Relaxed structures: Pnnm OsP2(010) on P42/mnm SnO2(100)

5 cells of OsP2(010) on 5 of SnO2(100), with [10-2] along [012]; the film is strained by +3.5% and −1.3% in the plane and −0.6% along its normal. The learned potential PET-MAD placed the film on the substrate, for up to three pairs of terminations. DFT then relaxed up to 6 Å on each side of the interface, with the rest of the substrate held and the rest of the film rigid, and the same atoms of each slab alone.

The interface (80 O, 40 Os, 80 P and 40 Sn atoms), relaxed in r2SCAN+rVV10:
240
Lattice="-6.4097 4.7519 0 -3.2048 -9.5039 0 0 0 56" pbc="T T F"
O -3.206 -7.779 7.093
O -6.411 -3.027 7.093
O -3.206 -3.027 7.093
O -6.41 1.725 7.093
O -3.206 1.725 7.093
Sn -4.808 -7.183 8.127
Sn -8.013 -2.431 8.127
Sn -4.808 -2.431 8.127
Sn -1.603 -2.431 8.127
Sn -4.808 2.321 8.127
O -6.41 -6.079 8.986
O -3.205 -6.079 8.986
O -6.41 -1.327 8.986
O -3.205 -1.327 8.986
O -6.41 3.425 8.986
O -8.013 -3.779 9.644
O -4.809 -3.779 9.644
O -1.604 -3.779 9.644
O -4.809 0.973 9.644
O -1.604 0.973 9.644
Sn -3.206 -9.499 10.529
Sn -6.411 -4.747 10.529
Sn -3.206 -4.747 10.529
Sn -6.411 0.005 10.529
Sn -3.206 0.005 10.529
O -8.013 -5.681 11.436
O -4.809 -5.681 11.436
O -8.013 -0.93 11.436
O -4.809 -0.93 11.436
O -1.604 -0.93 11.436
O -3.205 -8.053 11.988
O -6.41 -3.301 11.988
O -3.205 -3.301 11.988
O -6.41 1.451 11.988
O -3.205 1.451 11.988
Sn -4.807 -7.128 12.901
Sn -8.012 -2.376 12.901
Sn -4.807 -2.376 12.901
Sn -1.602 -2.376 12.901
Sn -4.807 2.376 12.901
O -6.41 -6.204 13.824
O -3.205 -6.204 13.824
O -6.41 -1.452 13.824
O -3.205 -1.452 13.824
O -6.41 3.3 13.824
O -8.012 -3.828 14.353
O -4.807 -3.828 14.353
O -1.602 -3.828 14.353
O -4.807 0.923 14.353
O -1.602 0.924 14.353
Sn -6.41 -4.752 15.277
Sn -3.205 -4.752 15.277
Sn -6.41 0 15.277
Sn -3.205 0 15.277
Sn 0 0 15.277
O -8.012 -5.676 16.2
O -4.807 -5.676 16.2
O -8.012 -0.924 16.2
O -4.807 -0.923 16.2
O -1.602 -0.923 16.2
O -3.205 -8.052 16.729
O -6.41 -3.299 16.729
O -3.205 -3.3 16.729
O -6.41 1.452 16.729
O -3.205 1.452 16.729
Sn -4.807 -7.128 17.653
Sn -8.012 -2.376 17.653
Sn -4.807 -2.376 17.653
Sn -1.602 -2.376 17.653
Sn -4.807 2.376 17.653
O -6.41 -6.204 18.576
O -3.205 -6.204 18.576
O -6.41 -1.452 18.576
O -3.205 -1.452 18.576
O -6.41 3.3 18.576
O -8.012 -3.828 19.105
O -4.807 -3.828 19.105
O -1.602 -3.828 19.105
O -4.807 0.923 19.105
O -1.602 0.924 19.105
Sn -6.41 -4.752 20.029
Sn -3.205 -4.752 20.029
Sn -6.41 0 20.029
Sn -3.205 0 20.029
Sn 0 0 20.029
O -4.808 -5.649 20.943
O -1.597 -0.949 20.949
O -8.018 -5.665 20.964
O -8.006 -0.911 20.955
O -4.812 -0.923 20.951
O -3.242 -8.016 21.44
O -6.365 -3.261 21.427
O -3.184 -3.321 21.495
O -6.401 1.42 21.531
O -3.25 1.46 21.474
Sn -8.001 -2.416 22.319
Sn -4.873 -7.068 22.375
Sn -4.776 -2.366 22.392
Sn -1.595 -2.425 22.437
Sn -4.811 2.395 22.464
O -3.176 -6.255 23.292
O -3.173 -1.398 23.267
O -6.445 -6.179 23.366
O -6.419 -1.565 23.401
O -6.445 3.271 23.369
O -7.954 -3.967 23.636
O -1.631 0.964 23.738
O -4.729 -3.848 23.81
O -4.88 0.831 23.94
O -1.637 -3.906 24.003
Sn -3.183 -9.327 24.598
Sn -3.347 -4.952 24.789
Sn -3.15 0.023 24.76
Sn -6.344 -4.471 24.945
Sn -6.447 -0.138 24.889
O -2.684 -7.566 25.743
O -5.001 -5.885 25.651
O -5.065 3.734 25.714
O -3.83 -1.778 25.787
O -1.398 -0.531 25.777
P -3.578 1.134 27.111
P -7.79 -5.586 27.213
P -2.596 -4.566 27.159
P -8.487 -2.695 27.176
P -3.299 -1.801 27.249
Os -6.528 -3.717 27.737
Os -7.02 -0.87 27.726
Os -5.752 -6.347 27.764
Os -1.226 -2.887 27.888
Os -1.804 -0.232 27.888
P -5.49 0.824 28.424
P -3.816 -7.71 28.492
P -4.321 -4.783 28.514
P -5.028 -2.068 28.535
P -6.226 3.643 28.589
P -6.493 -6.713 29.894
P -7.184 -3.875 29.941
P -7.799 -1.057 29.918
P -2.007 -2.974 29.981
P -2.618 -0.145 29.969
Os -2.805 -7.552 30.697
Os -3.411 -4.702 30.679
Os -4.086 -1.879 30.704
Os -4.656 0.986 30.659
Os -5.325 3.835 30.71
P -4.822 -6.468 31.418
P -5.467 -3.628 31.428
P -6.086 -0.762 31.407
P -6.695 2.066 31.432
P -0.954 0.171 31.454
P -7.703 -5.515 32.878
P -2.575 -4.564 32.878
P -8.344 -2.663 32.878
P -3.216 -1.713 32.878
P -3.857 1.138 32.878
Os -5.665 -6.618 33.618
Os -6.306 -3.767 33.618
Os -1.179 -2.816 33.618
Os -6.947 -0.916 33.618
Os -1.819 0.035 33.618
P -3.627 -7.71 34.351
P -4.268 -4.859 34.351
P -4.909 -2.007 34.351
P -5.55 0.844 34.351
P -6.191 3.695 34.351
P -6.514 -6.756 35.81
P -7.155 -3.905 35.81
P -2.028 -2.954 35.81
P -7.796 -1.054 35.81
P -2.668 -0.103 35.81
Os -2.778 -7.565 36.546
Os -3.419 -4.714 36.546
Os -4.06 -1.863 36.546
Os -4.701 0.988 36.546
Os -5.342 3.839 36.546
P -4.819 -6.467 37.284
P -5.46 -3.616 37.284
P -6.101 -0.765 37.284
P -0.974 0.186 37.284
P -6.742 2.087 37.284
P -7.703 -5.515 38.738
P -2.575 -4.564 38.738
P -8.344 -2.663 38.738
P -3.216 -1.713 38.738
P -3.857 1.138 38.738
Os -5.665 -6.618 39.478
Os -6.306 -3.767 39.478
Os -1.179 -2.816 39.478
Os -6.947 -0.916 39.478
Os -1.819 0.035 39.478
P -3.627 -7.71 40.211
P -4.268 -4.859 40.211
P -4.909 -2.007 40.211
P -5.55 0.844 40.211
P -6.191 3.695 40.211
P -6.514 -6.756 41.67
P -7.155 -3.905 41.67
P -2.028 -2.954 41.67
P -7.796 -1.054 41.67
P -2.668 -0.103 41.67
Os -2.778 -7.565 42.406
Os -3.419 -4.714 42.406
Os -4.06 -1.863 42.406
Os -4.701 0.988 42.406
Os -5.342 3.839 42.406
P -4.819 -6.467 43.145
P -5.46 -3.616 43.145
P -6.101 -0.765 43.145
P -0.974 0.186 43.145
P -6.742 2.087 43.145
P -7.677 -5.52 44.592
P -2.549 -4.569 44.592
P -8.318 -2.669 44.592
P -3.19 -1.718 44.592
P -3.831 1.133 44.592
Os -5.671 -6.61 45.323
Os -6.312 -3.759 45.323
Os -1.184 -2.808 45.323
Os -6.953 -0.908 45.323
Os -1.825 0.043 45.323
P -3.616 -7.705 46.06
P -4.258 -4.854 46.06
P -4.899 -2.003 46.06
P -5.539 0.848 46.06
P -6.18 3.7 46.06
P -6.577 -6.763 47.523
P -7.218 -3.912 47.523
P -2.09 -2.961 47.523
P -7.859 -1.061 47.523
P -2.731 -0.11 47.523
Os -2.861 -7.575 48.157
Os -3.502 -4.723 48.157
Os -4.143 -1.872 48.157
Os -4.784 0.979 48.157
Os -5.425 3.83 48.157
P -4.823 -6.508 48.946
P -5.464 -3.657 48.946
P -6.105 -0.805 48.946
P -0.977 0.145 48.946
P -6.746 2.046 48.946

The strained slab of Pnnm OsP2(010) alone (40 Os and 80 P atoms), relaxed in r2SCAN+rVV10:
120
Lattice="-6.4097 4.7519 0 -3.2048 -9.5039 0 0 0 35.84" pbc="T T F"
P -7.712 -5.489 6.881
P -2.584 -4.538 6.881
P -8.353 -2.638 6.881
P -3.225 -1.687 6.881
P -3.866 1.164 6.881
Os -5.761 -6.554 7.795
Os -6.402 -3.703 7.795
Os -1.274 -2.752 7.795
Os -7.043 -0.851 7.795
Os -1.915 0.099 7.795
P -3.65 -7.641 8.375
P -4.291 -4.79 8.375
P -4.931 -1.939 8.375
P -5.572 0.912 8.375
P -6.214 3.764 8.375
P -6.522 -6.686 9.863
P -7.163 -3.834 9.863
P -2.035 -2.884 9.863
P -7.804 -0.983 9.863
P -2.676 -0.033 9.863
Os -2.796 -7.49 10.599
Os -3.436 -4.639 10.599
Os -4.077 -1.788 10.599
Os -4.718 1.063 10.599
Os -5.359 3.915 10.599
P -4.817 -6.406 11.339
P -5.458 -3.555 11.339
P -6.099 -0.703 11.339
P -0.971 0.247 11.339
P -6.74 2.148 11.339
P -7.726 -5.447 12.787
P -2.599 -4.496 12.787
P -8.367 -2.595 12.787
P -3.24 -1.645 12.787
P -3.881 1.206 12.787
Os -5.689 -6.55 13.527
Os -6.33 -3.698 13.527
Os -1.202 -2.748 13.527
Os -6.971 -0.847 13.527
Os -1.843 0.103 13.527
P -3.651 -7.641 14.26
P -4.292 -4.79 14.26
P -4.933 -1.939 14.26
P -5.573 0.912 14.26
P -6.214 3.763 14.26
P -6.538 -6.688 15.719
P -7.179 -3.837 15.719
P -2.051 -2.886 15.719
P -7.82 -0.985 15.719
P -2.692 -0.035 15.719
Os -2.802 -7.497 16.455
Os -3.443 -4.646 16.455
Os -4.083 -1.795 16.455
Os -4.725 1.056 16.455
Os -5.365 3.908 16.455
P -4.843 -6.399 17.193
P -5.484 -3.548 17.193
P -6.125 -0.696 17.193
P -0.997 0.254 17.193
P -6.766 2.155 17.193
P -7.726 -5.447 18.647
P -2.599 -4.496 18.647
P -8.367 -2.595 18.647
P -3.24 -1.645 18.647
P -3.881 1.206 18.647
Os -5.689 -6.55 19.388
Os -6.33 -3.698 19.388
Os -1.202 -2.748 19.388
Os -6.971 -0.847 19.388
Os -1.843 0.103 19.388
P -3.651 -7.641 20.12
P -4.292 -4.79 20.12
P -4.933 -1.939 20.12
P -5.573 0.912 20.12
P -6.214 3.763 20.12
P -6.538 -6.688 21.579
P -7.179 -3.837 21.579
P -2.051 -2.886 21.579
P -7.82 -0.985 21.579
P -2.692 -0.035 21.579
Os -2.802 -7.497 22.316
Os -3.443 -4.646 22.316
Os -4.083 -1.795 22.316
Os -4.725 1.056 22.316
Os -5.365 3.908 22.316
P -4.843 -6.399 23.054
P -5.484 -3.548 23.054
P -6.125 -0.696 23.054
P -0.997 0.254 23.054
P -6.766 2.155 23.054
P -7.7 -5.452 24.501
P -2.573 -4.501 24.501
P -8.341 -2.601 24.501
P -3.213 -1.65 24.501
P -3.854 1.201 24.501
Os -5.695 -6.542 25.232
Os -6.335 -3.691 25.232
Os -1.208 -2.74 25.232
Os -6.976 -0.839 25.232
Os -1.849 0.111 25.232
P -3.64 -7.637 25.969
P -4.281 -4.786 25.969
P -4.922 -1.935 25.969
P -5.563 0.917 25.969
P -6.204 3.768 25.969
P -6.6 -6.695 27.432
P -7.241 -3.843 27.432
P -2.114 -2.893 27.432
P -7.882 -0.992 27.432
P -2.754 -0.042 27.432
Os -2.885 -7.506 28.066
Os -3.526 -4.655 28.066
Os -4.167 -1.804 28.066
Os -4.808 1.047 28.066
Os -5.449 3.898 28.066
P -4.847 -6.439 28.855
P -5.488 -3.588 28.855
P -6.129 -0.737 28.855
P -1.001 0.213 28.855
P -6.77 2.114 28.855
